Relaxed structures: P63/mmc C(0001) on P3121 AlPO4(0001)

8 cells of C(0001) on 2 of AlPO4(0001), with [11-20] along [2-1-10]; the film is strained by −0.4% and −0.4% in the plane and +0.3% along its normal. The learned potential PET-MAD placed the film on the substrate, for up to three pairs of terminations. DFT then relaxed up to 6 Å on each side of the interface, with the rest of the substrate held and the rest of the film rigid, and the same atoms of each slab alone.

The strained slab of P63/mmc C(0001) alone (C64), relaxed in r2SCAN+rVV10:
64
Lattice="-2.446 4.2365 0 -7.3379 -4.2365 0 0 0 24" pbc="T T F"
C -6.347 -3.638 6.758
C -7.57 -2.932 6.758
C -5.124 -2.931 6.759
C -7.57 -1.52 6.758
C -5.124 -1.519 6.758
C -2.678 -1.52 6.757
C -8.792 -0.813 6.758
C -6.347 -0.813 6.758
C -3.901 -0.813 6.758
C -1.455 -0.814 6.758
C -6.347 0.599 6.757
C -3.901 0.599 6.758
C -1.456 0.599 6.757
C -5.125 1.304 6.758
C -2.678 1.306 6.759
C -2.678 2.718 6.758
C -6.308 -3.61 10.264
C -6.308 -2.198 10.263
C -3.861 -2.197 10.263
C -7.53 -1.491 10.263
C -5.084 -1.492 10.264
C -2.639 -1.491 10.264
C -7.53 -0.078 10.263
C -5.084 -0.08 10.263
C -2.638 -0.078 10.263
C -0.192 -0.08 10.263
C -6.307 0.627 10.263
C -3.862 0.627 10.264
C -1.415 0.627 10.264
C -3.862 2.039 10.263
C -1.415 2.039 10.264
C -2.639 2.744 10.263
C -7.5 -2.892 13.733
C -5.054 -2.892 13.733
C -6.277 -2.186 13.733
C -3.831 -2.186 13.733
C -8.723 -0.774 13.733
C -6.277 -0.774 13.733
C -3.831 -0.774 13.733
C -1.385 -0.774 13.733
C -7.5 -0.068 13.733
C -5.054 -0.068 13.733
C -2.608 -0.068 13.733
C -0.162 -0.068 13.733
C -5.054 1.344 13.733
C -2.608 1.344 13.733
C -3.831 2.05 13.733
C -1.385 2.05 13.733
C -6.245 -3.589 17.242
C -7.468 -2.883 17.243
C -5.022 -2.883 17.243
C -7.468 -1.47 17.242
C -5.022 -1.47 17.242
C -2.576 -1.47 17.242
C -8.691 -0.765 17.243
C -6.245 -0.765 17.243
C -3.799 -0.764 17.243
C -1.353 -0.764 17.243
C -6.245 0.648 17.242
C -3.799 0.648 17.242
C -1.353 0.648 17.242
C -5.022 1.354 17.243
C -2.576 1.354 17.243
C -2.576 2.766 17.242
